Relaxed point defects in ScHf4N5 (R-3m)

Each is one defect in a periodic cell, named by the atoms that it adds and removes. Nearby atoms may have rearranged, and its site needn't be the most stable one. Unless it was free, the lattice is the bulk crystal's, which may come from another functional.

W in place of one Hf atom (Hf35N45Sc9W), relaxed in r2SCAN:
90
Lattice="4.7945 8.3043 0 -9.589 0 0 0 -1.8454 13.0383" pbc="T T T"
Sc 0 0.024 0.025
Sc -4.794 2.764 0.001
Sc -1.577 2.758 0.023
Sc 1.577 2.758 0.023
Sc -3.191 5.538 0.002
Sc 3.191 5.538 0.002
N -7.978 0.916 1.311
N -4.794 0.931 1.338
N -1.611 0.916 1.311
N -6.401 3.686 1.329
N -3.188 3.686 1.329
N 0 3.706 1.31
N -4.794 6.468 1.329
N -1.606 6.453 1.338
N 1.606 6.453 1.338
Hf -6.428 1.844 2.59
Hf -3.161 1.844 2.59
Hf -4.794 4.612 2.612
Hf -1.575 4.577 2.587
Hf 1.575 4.577 2.587
Hf -3.217 7.42 2.593
Hf 0 7.382 2.594
Hf 3.217 7.42 2.593
W 0 1.84 2.654
N 0 -0.059 3.927
N -6.4 0.003 3.893
N -3.189 0.003 3.893
N -4.794 2.755 3.881
N -1.645 2.795 3.926
N 1.645 2.795 3.926
N -3.182 5.544 3.885
N 0 5.529 3.894
N 3.182 5.544 3.885
Hf -8.013 0.934 5.172
Hf -4.794 0.933 5.212
Hf -1.576 0.934 5.172
Hf -6.369 3.7 5.228
Hf -3.22 3.7 5.228
Hf 0 3.672 5.175
Hf -4.794 6.433 5.23
Hf -1.604 6.456 5.217
Hf 1.604 6.456 5.217
N -7.993 -0.904 6.509
N -1.596 -0.904 6.509
N -6.413 1.838 6.511
N -3.176 1.838 6.511
N 0 1.847 6.506
N -4.794 4.614 6.529
N -1.584 4.602 6.51
N 1.584 4.602 6.51
N 0 7.378 6.505
Hf -6.38 -0.004 7.83
Hf -3.209 -0.004 7.83
Hf 0 0.002 7.826
Hf -4.794 2.766 7.816
Hf -1.593 2.765 7.824
Hf 1.593 2.765 7.824
Hf -3.197 5.538 7.817
Hf 0 5.545 7.833
Hf 3.197 5.538 7.817
N -7.99 0.923 9.132
N -4.794 0.935 9.142
N -1.599 0.923 9.132
N -6.389 3.693 9.142
N -3.2 3.693 9.142
N 0 3.69 9.127
N -4.794 6.452 9.142
N -1.611 6.455 9.135
N 1.611 6.455 9.135
Hf -7.987 -0.917 10.443
Hf -4.794 -0.925 10.435
Hf -1.602 -0.917 10.443
Hf -6.394 1.838 10.443
Hf -3.195 1.838 10.443
Hf 0 1.85 10.441
Hf -1.588 4.616 10.438
Hf 1.588 4.616 10.438
Hf -4.794 4.616 10.455
N -6.395 0.002 11.72
N -3.194 0.002 11.72
N 0 -0.001 11.724
N -4.794 2.774 11.717
N -1.6 2.765 11.72
N 1.6 2.765 11.72
N -3.204 5.537 11.716
N 0 5.537 11.734
N 3.204 5.537 11.716
Sc 0 3.69 13.026
Sc -1.597 6.46 13.027
Sc 1.597 6.46 13.027

W in place of one N atom (Hf36N44Sc9W), relaxed in r2SCAN:
90
Lattice="4.7945 8.3043 0 -9.589 0 0 0 -1.8454 13.0383" pbc="T T T"
Sc -6.397 0.002 0.005
Sc -3.192 0.002 0.005
Sc 0 5.527 0.001
N -7.98 0.915 1.31
N -4.794 0.92 1.317
N -1.609 0.915 1.31
N 0 3.697 1.305
N -1.596 6.461 1.317
N 1.596 6.461 1.317
N -6.324 3.73 1.387
N -3.265 3.73 1.387
N -4.794 6.381 1.389
Hf 0 1.846 2.52
Hf -6.387 1.838 2.608
Hf -3.202 1.838 2.608
Hf -4.794 4.61 2.644
Hf -1.594 4.619 2.607
Hf 1.594 4.619 2.607
Hf -3.188 7.381 2.614
Hf 0 7.383 2.585
Hf 3.188 7.381 2.614
N -6.389 -0.005 3.902
N -3.2 -0.005 3.902
N 0 0.013 3.882
N -4.794 2.758 3.924
N -1.586 2.762 3.885
N 1.586 2.762 3.885
N -3.187 5.544 3.923
N 0 5.542 3.908
N 3.187 5.544 3.923
Hf -7.999 0.925 5.203
Hf -4.794 0.919 5.204
Hf -1.59 0.925 5.203
Hf -6.397 3.689 5.213
Hf -3.192 3.689 5.213
Hf 0 3.678 5.204
Hf -4.794 6.467 5.218
Hf -1.598 6.462 5.213
Hf 1.598 6.462 5.213
N -7.991 -0.921 6.514
N -4.794 -0.92 6.503
N -1.598 -0.921 6.514
N -6.397 1.841 6.51
N -3.192 1.841 6.51
N 0 1.841 6.518
N -4.794 4.618 6.516
N -1.596 4.615 6.495
N 1.596 4.615 6.495
Hf -6.388 -0.007 7.81
Hf -3.201 -0.007 7.81
Hf 0 -0.001 7.828
Hf -4.794 2.766 7.806
Hf -1.593 2.78 7.8
Hf 1.593 2.78 7.8
Hf -3.185 5.535 7.809
Hf 0 5.533 7.784
Hf 3.185 5.535 7.809
N -7.981 0.931 9.117
N -4.794 0.913 9.107
N -1.608 0.931 9.117
N -6.401 3.694 9.105
N -3.188 3.694 9.105
N 0 3.676 9.123
N -4.794 6.45 9.117
N -1.611 6.465 9.121
N 1.611 6.465 9.121
Hf -4.794 -0.922 10.411
Hf -6.368 1.858 10.387
Hf -3.221 1.858 10.387
Hf -4.794 4.59 10.393
Hf -1.597 4.616 10.414
Hf 1.597 4.616 10.414
Hf -8.022 -0.907 10.504
Hf -1.567 -0.907 10.504
Hf 0 1.806 10.501
N -6.3 0.01 11.678
N -3.289 0.01 11.678
N -4.794 2.771 11.691
N -1.652 2.845 11.679
N 1.652 2.845 11.679
N -3.158 5.451 11.682
N 0 5.536 11.696
N 3.158 5.451 11.682
W 0 0.006 12.409
Sc -4.794 0.922 13.037
Sc -7.67 1.108 13.014
Sc -1.919 1.108 13.014
Sc -3.195 3.691 13.032
Sc 3.195 3.691 13.032
Sc -4.794 6.095 13.02

Sb in place of one Sc atom (Hf36N45SbSc8), relaxed in r2SCAN:
90
Lattice="4.7945 8.3043 0 -9.589 0 0 0 -1.8454 13.0383" pbc="T T T"
Sc -6.358 0 0
Sc -3.231 0 0
Sb 0 0 0
Sc -1.615 2.796 -0.001
Sc 1.615 2.796 -0.001
Sc -3.18 5.509 0.001
Sc 0 5.538 0.005
Sc 3.18 5.509 0.001
N -4.794 0.921 1.325
N -6.394 3.693 1.325
N -3.195 3.693 1.325
N 0 3.685 1.32
N -1.605 6.462 1.32
N 1.605 6.462 1.32
N -7.96 0.941 1.377
N -1.629 0.941 1.377
N -4.794 6.422 1.375
Hf -6.367 1.861 2.618
Hf -3.222 1.861 2.618
Hf 0 1.874 2.644
Hf -4.794 4.582 2.619
Hf -1.592 4.614 2.604
Hf 1.592 4.614 2.604
Hf -3.174 7.368 2.641
Hf 0 7.375 2.601
Hf 3.174 7.368 2.641
N -6.389 0.006 3.911
N -3.2 0.006 3.911
N 0 -0.001 3.901
N -4.794 2.767 3.931
N -1.608 2.766 3.911
N 1.608 2.766 3.911
N -3.201 5.532 3.91
N 0 5.54 3.909
N 3.201 5.532 3.91
Hf -7.998 0.921 5.217
Hf -4.794 0.92 5.21
Hf -1.591 0.921 5.217
Hf -6.397 3.695 5.211
Hf -3.192 3.695 5.211
Hf 0 3.694 5.205
Hf -4.794 6.466 5.222
Hf -1.597 6.457 5.214
Hf 1.597 6.457 5.214
N -7.981 -0.923 6.519
N -4.794 -0.923 6.519
N -1.608 -0.923 6.519
N -6.39 1.846 6.517
N -3.199 1.846 6.517
N 0 1.853 6.522
N -4.794 4.606 6.516
N -1.596 4.613 6.521
N 1.596 4.613 6.521
Hf -6.392 0.002 7.824
Hf -3.197 0.002 7.824
Hf 0 -0.007 7.816
Hf -4.794 2.765 7.833
Hf -1.603 2.764 7.827
Hf 1.603 2.764 7.827
Hf -3.204 5.538 7.821
Hf 0 5.539 7.828
Hf 3.204 5.538 7.821
N -7.995 0.927 9.128
N -4.794 0.919 9.129
N -1.594 0.927 9.128
N -6.402 3.693 9.127
N -3.187 3.693 9.127
N 0 3.692 9.107
N -4.794 6.46 9.137
N -1.595 6.453 9.127
N 1.595 6.453 9.127
Hf -7.968 -0.909 10.397
Hf -4.794 -0.916 10.437
Hf -1.621 -0.909 10.397
Hf -6.386 1.845 10.435
Hf -3.203 1.845 10.435
Hf 0 1.877 10.419
Hf -4.794 4.585 10.394
Hf -1.572 4.598 10.42
Hf 1.572 4.598 10.42
N -6.399 -0.003 11.718
N -3.19 -0.003 11.718
N 0 0.037 11.663
N -4.794 2.774 11.718
N -1.6 2.766 11.713
N 1.6 2.766 11.713
N -3.165 5.518 11.661
N 0 5.538 11.713
N 3.165 5.518 11.661
Sc -4.794 0.921 13.033

Sb in place of one Hf atom (Hf35N45SbSc9), relaxed in r2SCAN:
90
Lattice="4.7945 8.3043 0 -9.589 0 0 0 -1.8454 13.0383" pbc="T T T"
Sc -4.794 2.77 0
Sc -6.389 5.536 0
Sc -3.2 5.536 0
N -7.942 0.894 1.291
N -4.794 0.92 1.315
N -1.647 0.894 1.291
N -6.399 3.688 1.325
N -3.19 3.688 1.325
N 0 3.748 1.291
N -4.794 6.464 1.326
N -1.597 6.458 1.316
N 1.597 6.458 1.316
Sb 0 1.844 2.414
Hf -6.36 1.85 2.611
Hf -3.229 1.85 2.611
Hf -4.794 4.609 2.597
Hf -1.619 4.635 2.61
Hf 1.619 4.635 2.61
Hf -3.185 7.353 2.611
Hf 0 7.384 2.602
Hf 3.185 7.353 2.611
N -6.403 0.004 3.902
N -3.186 0.004 3.902
N -4.794 2.774 3.921
N -3.2 5.535 3.918
N 0 5.527 3.901
N 3.2 5.535 3.918
N 0 -0.061 3.952
N -1.652 2.798 3.953
N 1.652 2.798 3.953
Hf -7.987 0.92 5.227
Hf -4.794 0.914 5.211
Hf -1.602 0.92 5.227
Hf -6.361 3.712 5.244
Hf -3.228 3.712 5.244
Hf 0 3.698 5.229
Hf -4.794 6.421 5.246
Hf -1.589 6.463 5.216
Hf 1.589 6.463 5.216
N -4.794 -0.92 6.532
N 0 1.845 6.512
N -6.389 1.851 6.522
N -3.2 1.851 6.522
N -1.607 4.612 6.523
N 1.607 4.612 6.523
N -3.2 7.377 6.52
N 3.2 7.377 6.52
N -4.794 4.612 6.573
Hf -6.398 0 7.827
Hf -3.191 0 7.827
Hf 0 0.007 7.831
Hf -4.794 2.765 7.838
Hf -1.591 2.764 7.829
Hf 1.591 2.764 7.829
Hf -3.192 5.54 7.838
Hf 0 5.532 7.821
Hf 3.192 5.54 7.838
N -7.985 0.923 9.14
N -4.794 0.919 9.136
N -1.604 0.923 9.14
N -6.395 3.689 9.133
N -3.194 3.689 9.133
N 0 3.695 9.139
N -4.794 6.459 9.136
N -1.592 6.46 9.137
N 1.592 6.46 9.137
Hf -7.994 -0.923 10.435
Hf -4.794 -0.917 10.442
Hf -1.595 -0.923 10.435
Hf 0 1.842 10.428
Hf -6.388 1.85 10.435
Hf -3.201 1.85 10.435
Hf -4.794 4.608 10.442
Hf -1.606 4.611 10.438
Hf 1.606 4.611 10.438
N -6.391 -0.001 11.711
N -3.198 -0.001 11.711
N 0 0.002 11.72
N -4.794 2.766 11.716
N -1.597 2.77 11.711
N 1.597 2.77 11.711
N -3.192 5.536 11.715
N 0 5.536 11.704
N 3.192 5.536 11.715
Sc -7.958 0.941 12.993
Sc -1.631 0.941 12.993
Sc 0 3.717 13.016
Sc -4.794 6.42 12.99
Sc -1.576 6.446 13.016
Sc 1.576 6.446 13.016

Sb in place of one N atom (Hf36N44SbSc9), relaxed in r2SCAN:
90
Lattice="4.7945 8.3043 0 -9.589 0 0 0 -1.8454 13.0383" pbc="T T T"
Sc -4.794 2.762 0.005
Sc -3.192 5.539 0.002
Sc 3.192 5.539 0.002
Sc -7.766 2.896 0.148
Sc -1.823 2.896 0.148
Sc -4.794 8.046 0.149
N -4.794 0.917 1.332
N -1.593 6.461 1.333
N 1.593 6.461 1.333
N -7.958 0.902 1.381
N -1.631 0.902 1.381
N -6.334 3.725 1.395
N -3.255 3.725 1.395
N 0 3.733 1.383
N -4.794 6.391 1.395
Hf -6.379 1.832 2.633
Hf -3.21 1.832 2.633
Hf 0 1.843 2.581
Hf -4.794 4.615 2.648
Hf -1.596 4.631 2.637
Hf 1.596 4.631 2.637
Hf -3.179 7.376 2.636
Hf 0 7.381 2.596
Hf 3.179 7.376 2.636
N -6.385 -0.001 3.913
N -3.204 -0.001 3.913
N 0 0.006 3.909
N -4.794 2.759 3.932
N -1.594 2.764 3.905
N 1.594 2.764 3.905
N -3.19 5.539 3.934
N 0 5.544 3.911
N 3.19 5.539 3.934
Hf -7.994 0.924 5.209
Hf -4.794 0.92 5.211
Hf -1.595 0.924 5.209
Hf -6.392 3.69 5.216
Hf -3.197 3.69 5.216
Hf 0 3.688 5.201
Hf -4.794 6.459 5.218
Hf -1.596 6.464 5.204
Hf 1.596 6.464 5.204
N -7.99 -0.92 6.507
N -4.794 -0.918 6.499
N -1.599 -0.92 6.507
N -6.385 1.847 6.508
N -3.204 1.847 6.508
N 0 1.844 6.503
N -4.794 4.605 6.511
N -1.602 4.612 6.492
N 1.602 4.612 6.492
Hf -6.389 0.007 7.793
Hf -3.2 0.007 7.793
Hf 0 0.001 7.825
Hf -4.794 2.769 7.821
Hf -1.605 2.768 7.791
Hf 1.605 2.768 7.791
Hf -3.198 5.527 7.792
Hf 0 5.533 7.794
Hf 3.198 5.527 7.792
N -7.971 0.935 9.091
N -4.794 0.926 9.118
N -1.618 0.935 9.091
N -6.388 3.688 9.118
N -3.201 3.688 9.118
N 0 3.763 9.054
N -4.794 6.434 9.089
N -1.534 6.425 9.054
N 1.534 6.425 9.054
Hf -7.839 -1.01 10.282
Hf -1.75 -1.01 10.282
Hf 0 2.021 10.283
Hf -4.794 -0.916 10.434
Hf -6.399 1.842 10.434
Hf -3.19 1.842 10.434
Hf -4.794 4.621 10.434
Hf -1.605 4.611 10.432
Hf 1.605 4.611 10.432
N -6.342 0.01 11.711
N -3.247 0.01 11.711
N -4.794 2.768 11.702
N -1.63 2.808 11.712
N 1.63 2.808 11.712
N -3.18 5.487 11.71
N 0 5.535 11.705
N 3.18 5.487 11.71
Sb 0 0 11.867
Sc -6.399 -1.841 13.036
Sc -3.19 -1.841 13.036
Sc 0 3.685 13.034

Ag in place of one Sc atom (AgHf36N45Sc8), relaxed in r2SCAN:
90
Lattice="4.7945 8.3043 0 -9.589 0 0 0 -1.8454 13.0383" pbc="T T T"
Sc -6.403 0 0
Sc -3.186 0 0
Ag 0 0 0
Sc -4.794 2.765 0.007
Sc -3.203 5.55 0.002
Sc 3.203 5.55 0.002
N -4.794 0.919 1.321
N -6.397 3.693 1.324
N -3.192 3.693 1.324
N 0 3.681 1.32
N -1.608 6.464 1.316
N 1.608 6.464 1.316
N -7.901 0.975 1.418
N -1.688 0.975 1.418
N -4.794 6.352 1.416
Hf 0 1.834 2.584
Hf -6.361 1.861 2.627
Hf -3.228 1.861 2.627
Hf -4.794 4.578 2.627
Hf -1.601 4.61 2.6
Hf 1.601 4.61 2.6
Hf -3.208 7.387 2.581
Hf 0 7.386 2.597
Hf 3.208 7.387 2.581
N -6.402 -0.008 3.904
N -3.187 -0.008 3.904
N 0 0 3.889
N -4.794 2.771 3.943
N -1.588 2.765 3.902
N 1.588 2.765 3.902
N -3.194 5.546 3.903
N 0 5.537 3.897
N 3.194 5.546 3.903
Hf -7.995 0.92 5.209
Hf -4.794 0.924 5.215
Hf -1.594 0.92 5.209
Hf -6.391 3.691 5.222
Hf -3.198 3.691 5.222
Hf 0 3.699 5.207
Hf -4.794 6.465 5.214
Hf -1.592 6.458 5.221
Hf 1.592 6.458 5.221
N -7.987 -0.923 6.519
N -4.794 -0.923 6.519
N -1.602 -0.923 6.519
N -6.393 1.844 6.523
N -3.196 1.844 6.523
N 0 1.846 6.51
N -4.794 4.613 6.528
N -1.599 4.615 6.515
N 1.599 4.615 6.515
Hf -6.386 0.001 7.818
Hf -3.203 0.001 7.818
Hf 0 -0.006 7.824
Hf -4.794 2.76 7.831
Hf -1.596 2.768 7.816
Hf 1.596 2.768 7.816
Hf -3.201 5.539 7.829
Hf 0 5.535 7.824
Hf 3.201 5.539 7.829
N -7.988 0.913 9.135
N -4.794 0.922 9.141
N -1.601 0.913 9.135
N -6.383 3.694 9.136
N -3.206 3.694 9.136
N 0 3.688 9.095
N -4.794 6.459 9.149
N -1.607 6.467 9.134
N 1.607 6.467 9.134
Hf -4.794 -0.927 10.441
Hf -6.396 1.849 10.438
Hf -3.193 1.849 10.438
Hf 0 1.881 10.412
Hf -1.566 4.598 10.411
Hf 1.566 4.598 10.411
Hf -8.003 -0.928 10.457
Hf -1.586 -0.928 10.457
Hf -4.794 4.625 10.454
N 0 0.107 11.623
N -3.106 5.484 11.62
N 3.106 5.484 11.62
N -6.402 -0.005 11.722
N -3.187 -0.005 11.722
N -4.794 2.778 11.718
N -1.602 2.765 11.714
N 1.602 2.765 11.714
N 0 5.54 11.718
Sc -7.997 0.909 13.036
Sc -1.592 0.909 13.036
Sc 0 3.694 13.031

Ag in place of one Hf atom (AgHf35N45Sc9), relaxed in r2SCAN:
90
Lattice="4.7945 8.3043 0 -9.589 0 0 0 -1.8454 13.0383" pbc="T T T"
Sc -6.391 0.002 0.005
Sc -3.198 0.002 0.005
Sc -4.794 2.766 0.007
Sc -3.197 5.537 0.015
Sc 3.197 5.537 0.015
N -7.992 0.921 1.322
N -4.794 0.922 1.32
N -1.597 0.921 1.322
N -6.392 3.687 1.33
N -3.197 3.687 1.33
N 0 3.687 1.311
N -4.794 6.464 1.336
N -1.599 6.464 1.314
N 1.599 6.464 1.314
Hf -6.386 1.849 2.598
Hf -3.203 1.849 2.598
Hf 0 1.839 2.598
Hf -4.794 4.605 2.603
Hf -1.593 4.615 2.589
Hf 1.593 4.615 2.589
Hf -3.2 7.385 2.599
Hf 0 7.375 2.593
Hf 3.2 7.385 2.599
N 0 5.534 3.833
N -6.404 0.006 3.905
N -3.185 0.006 3.905
N 0 0 3.907
N -4.794 2.768 3.903
N -1.598 2.757 3.904
N 1.598 2.757 3.904
N -3.206 5.542 3.906
N 3.206 5.542 3.906
Hf -8.007 0.917 5.233
Hf -4.794 0.925 5.216
Hf -1.582 0.917 5.233
Hf -6.389 3.69 5.213
Hf -3.2 3.69 5.213
Hf 0 3.744 5.164
Hf -1.55 6.434 5.165
Hf 1.55 6.434 5.165
Hf -4.794 6.476 5.23
N 0 1.952 6.443
N -3.104 7.328 6.442
N 3.104 7.328 6.442
N -4.794 -0.917 6.528
N -6.392 1.845 6.525
N -3.197 1.845 6.525
N -4.794 4.614 6.524
N -1.603 4.611 6.527
N 1.603 4.611 6.527
Hf -6.415 -0.001 7.822
Hf -3.174 -0.001 7.822
Ag 0 0 7.84
Hf -1.585 2.746 7.819
Hf 1.585 2.746 7.819
Hf 0 5.538 7.82
Hf -3.209 5.557 7.822
Hf 3.209 5.557 7.822
Hf -4.794 2.766 7.851
N -4.794 0.915 9.131
N -6.401 3.695 9.133
N -3.188 3.695 9.133
N 0 3.69 9.133
N -1.6 6.459 9.13
N 1.6 6.459 9.13
N -7.895 0.979 9.209
N -1.694 0.979 9.209
N -4.794 6.349 9.209
Hf -7.997 -0.92 10.423
Hf -4.794 -0.912 10.438
Hf -1.592 -0.92 10.423
Hf 0 1.837 10.424
Hf -1.606 4.61 10.438
Hf 1.606 4.61 10.438
Hf -6.356 1.865 10.487
Hf -3.233 1.865 10.487
Hf -4.794 4.572 10.485
N -6.401 -0.005 11.714
N -3.188 -0.005 11.714
N 0 0 11.705
N -1.589 2.765 11.712
N 1.589 2.765 11.712
N -3.197 5.544 11.713
N 0 5.534 11.708
N 3.197 5.544 11.713
N -4.794 2.77 11.78
Sc 0 -1.843 13.032
Sc -7.991 0.92 13.035
Sc -1.598 0.92 13.035
Sc 0 3.694 13.031

Ag in place of one N atom (AgHf36N44Sc9), relaxed in r2SCAN:
90
Lattice="4.7945 8.3043 0 -9.589 0 0 0 -1.8454 13.0383" pbc="T T T"
Sc -7.79 2.881 0.131
Sc -1.799 2.881 0.131
Sc -4.794 8.075 0.129
N -4.794 0.912 1.329
N -1.594 6.461 1.334
N 1.594 6.461 1.334
N -7.967 0.907 1.354
N -1.622 0.907 1.354
N -6.347 3.721 1.372
N -3.242 3.721 1.372
N 0 3.722 1.356
N -4.794 6.406 1.376
Hf -6.388 1.832 2.621
Hf -3.201 1.832 2.621
Hf 0 1.845 2.559
Hf -4.794 4.61 2.624
Hf -1.589 4.622 2.629
Hf 1.589 4.622 2.629
Hf -3.182 7.389 2.625
Hf 0 7.384 2.594
Hf 3.182 7.389 2.625
N -6.382 -0.004 3.913
N -3.207 -0.004 3.913
N 0 0.006 3.903
N -4.794 2.766 3.924
N -1.592 2.761 3.901
N 1.592 2.761 3.901
N -3.196 5.54 3.917
N 3.196 5.54 3.917
N 0 5.551 3.901
Hf -7.993 0.925 5.206
Hf -4.794 0.922 5.21
Hf -1.596 0.925 5.206
Hf -6.395 3.694 5.218
Hf -3.194 3.694 5.218
Hf 0 3.695 5.194
Hf -4.794 6.457 5.225
Hf -1.596 6.457 5.203
Hf 1.596 6.457 5.203
N -7.989 -0.917 6.506
N -4.794 -0.919 6.506
N -1.6 -0.917 6.506
N -6.385 1.847 6.507
N -3.204 1.847 6.507
N 0 1.846 6.508
N -4.794 4.602 6.512
N -1.598 4.61 6.511
N 1.598 4.61 6.511
Hf -6.399 0.01 7.801
Hf -3.19 0.01 7.801
Hf 0 -0.002 7.837
Hf -4.794 2.769 7.818
Hf -1.606 2.755 7.8
Hf 1.606 2.755 7.8
Hf -3.207 5.534 7.794
Hf 0 5.536 7.802
Hf 3.207 5.534 7.794
N -7.973 0.935 9.104
N -4.794 0.926 9.126
N -1.616 0.935 9.104
N -6.392 3.69 9.124
N -3.197 3.69 9.124
N 0 3.739 9.075
N -4.794 6.434 9.106
N -1.554 6.431 9.079
N 1.554 6.431 9.079
Hf -7.86 -0.994 10.303
Hf -1.729 -0.994 10.303
Hf 0 1.993 10.31
Hf -4.794 -0.912 10.444
Hf -6.405 1.837 10.443
Hf -3.184 1.837 10.443
Hf -4.794 4.625 10.441
Hf -1.608 4.608 10.445
Hf 1.608 4.608 10.445
N -6.361 0.009 11.715
N -3.228 0.009 11.715
N -4.794 2.768 11.699
N -1.621 2.791 11.717
N 1.621 2.791 11.717
N -3.188 5.506 11.714
N 0 5.536 11.705
N 3.188 5.506 11.714
Ag 0 -0.002 11.906
Sc -6.409 -1.834 13.03
Sc -3.18 -1.834 13.03
Sc -4.794 0.912 13.034
Sc -3.188 3.696 13.031
Sc 0 3.673 13.03
Sc 3.188 3.696 13.031

Ti in place of one Sc atom (Hf36N45Sc8Ti), relaxed in r2SCAN:
90
Lattice="4.7945 8.3043 0 -9.589 0 0 0 -1.8454 13.0383" pbc="T T T"
Sc -6.408 0 0
Sc -3.181 0 0
Ti 0 0 0
Sc -4.794 2.768 0.003
Sc -1.589 2.753 0
Sc 1.589 2.753 0
Sc -3.205 5.551 0
Sc 3.205 5.551 0
N -7.999 0.918 1.303
N -4.794 0.923 1.318
N -1.59 0.918 1.303
N -6.393 3.69 1.321
N -3.196 3.69 1.321
N 0 3.69 1.321
N -4.794 6.467 1.301
N -1.599 6.459 1.322
N 1.599 6.459 1.322
Hf -6.4 1.837 2.591
Hf -3.189 1.837 2.591
Hf 0 1.832 2.575
Hf -4.794 4.625 2.591
Hf -1.602 4.611 2.597
Hf 1.602 4.611 2.597
Hf -3.21 7.388 2.574
Hf 0 7.386 2.597
Hf 3.21 7.388 2.574
N -6.396 -0.006 3.897
N -3.193 -0.006 3.897
N 0 -0.001 3.897
N -4.794 2.769 3.88
N -1.59 2.77 3.898
N 1.59 2.77 3.898
N -3.193 5.541 3.898
N 0 5.532 3.896
N 3.193 5.541 3.898
Hf -7.986 0.924 5.206
Hf -4.794 0.927 5.209
Hf -1.603 0.924 5.206
Hf -6.387 3.687 5.21
Hf -3.202 3.687 5.21
Hf 0 3.692 5.217
Hf -4.794 6.454 5.206
Hf -1.596 6.462 5.21
Hf 1.596 6.462 5.21
N -7.996 -0.923 6.519
N -4.794 -0.923 6.519
N -1.593 -0.923 6.519
N -6.397 1.845 6.525
N -3.192 1.845 6.525
N 0 1.841 6.514
N -4.794 4.617 6.525
N -1.602 4.614 6.513
N 1.602 4.614 6.513
Hf -6.39 -0.003 7.828
Hf -3.199 -0.003 7.828
Hf 0 0.005 7.832
Hf -4.794 2.767 7.821
Hf -1.593 2.772 7.829
Hf 1.593 2.772 7.829
Hf -3.191 5.535 7.832
Hf 0 5.532 7.829
Hf 3.191 5.535 7.832
N -7.987 0.918 9.14
N -4.794 0.927 9.142
N -1.602 0.918 9.14
N -6.385 3.688 9.141
N -3.204 3.688 9.141
N -4.794 6.459 9.141
N -1.601 6.465 9.142
N 1.601 6.465 9.142
N 0 3.69 9.158
Hf -4.794 -0.927 10.441
Hf -6.396 1.848 10.442
Hf -3.193 1.848 10.442
Hf 0 1.834 10.447
Hf -1.606 4.621 10.447
Hf 1.606 4.621 10.447
Hf -8.004 -0.929 10.464
Hf -1.585 -0.929 10.464
Hf -4.794 4.627 10.464
N -6.394 0 11.716
N -3.195 0 11.716
N 0 -0.008 11.738
N -4.794 2.769 11.717
N -1.599 2.768 11.717
N 1.599 2.768 11.717
N -3.205 5.541 11.735
N 0 5.536 11.72
N 3.205 5.541 11.735
Sc 0 3.691 13.036

Ti in place of one Hf atom (Hf35N45Sc9Ti), relaxed in r2SCAN:
90
Lattice="4.7945 8.3043 0 -9.589 0 0 0 -1.8454 13.0383" pbc="T T T"
Sc -4.794 2.769 0
Sc -6.391 5.535 0.002
Sc -3.198 5.535 0.002
N -7.992 0.922 1.324
N -4.794 0.921 1.322
N -1.597 0.922 1.324
N -6.395 3.691 1.324
N -3.194 3.691 1.324
N 0 3.69 1.321
N -4.794 6.46 1.325
N -1.599 6.459 1.321
N 1.599 6.459 1.321
Hf -6.387 1.847 2.6
Hf -3.202 1.847 2.6
Hf 0 1.844 2.6
Hf -4.794 4.608 2.599
Hf -1.595 4.615 2.6
Hf 1.595 4.615 2.6
Hf -3.198 7.382 2.6
Hf 0 7.378 2.602
Hf 3.198 7.382 2.6
N -6.4 0.002 3.907
N -3.189 0.002 3.907
N 0 0 3.907
N -4.794 2.769 3.905
N -1.597 2.761 3.907
N 1.597 2.761 3.907
N -3.201 5.541 3.907
N 0 5.535 3.902
N 3.201 5.541 3.907
Hf -8.005 0.915 5.235
Hf -4.794 0.923 5.213
Hf -1.584 0.915 5.235
Hf -6.393 3.691 5.213
Hf -3.196 3.691 5.213
Hf 0 3.701 5.209
Hf -4.794 6.475 5.234
Hf -1.591 6.456 5.209
Hf 1.591 6.456 5.209
N -8 -0.917 6.528
N -4.794 -0.918 6.527
N -1.589 -0.917 6.528
N -6.395 1.844 6.523
N -3.194 1.844 6.523
N 0 1.835 6.527
N -4.794 4.616 6.522
N -1.603 4.611 6.527
N 1.603 4.611 6.527
Hf -6.417 0 7.825
Hf -3.172 0 7.825
Ti 0 -0.003 7.846
Hf -1.585 2.744 7.823
Hf 1.585 2.744 7.823
Hf -4.794 2.767 7.836
Hf 0 5.535 7.825
Hf -3.211 5.559 7.824
Hf 3.211 5.559 7.824
N -7.998 0.919 9.128
N -4.794 0.917 9.129
N -1.591 0.919 9.128
N -6.399 3.694 9.13
N -3.19 3.694 9.13
N 0 3.688 9.134
N -4.794 6.466 9.129
N -1.601 6.46 9.133
N 1.601 6.46 9.133
Hf -8.003 -0.915 10.417
Hf -4.794 -0.916 10.438
Hf -1.586 -0.915 10.417
Hf -6.39 1.845 10.441
Hf -3.199 1.845 10.441
Hf 0 1.833 10.417
Hf -4.794 4.613 10.44
Hf -1.602 4.612 10.438
Hf 1.602 4.612 10.438
N -6.396 0 11.711
N -3.193 0 11.711
N 0 0 11.707
N -4.794 2.769 11.71
N -1.596 2.767 11.71
N 1.596 2.767 11.71
N -3.197 5.539 11.71
N 0 5.534 11.709
N 3.197 5.539 11.71
Sc -6.393 -1.843 13.036
Sc -3.196 -1.843 13.036
Sc -7.988 0.923 13.035
Sc -1.601 0.923 13.035
Sc 0 3.689 13.035
Sc -4.794 6.457 13.032
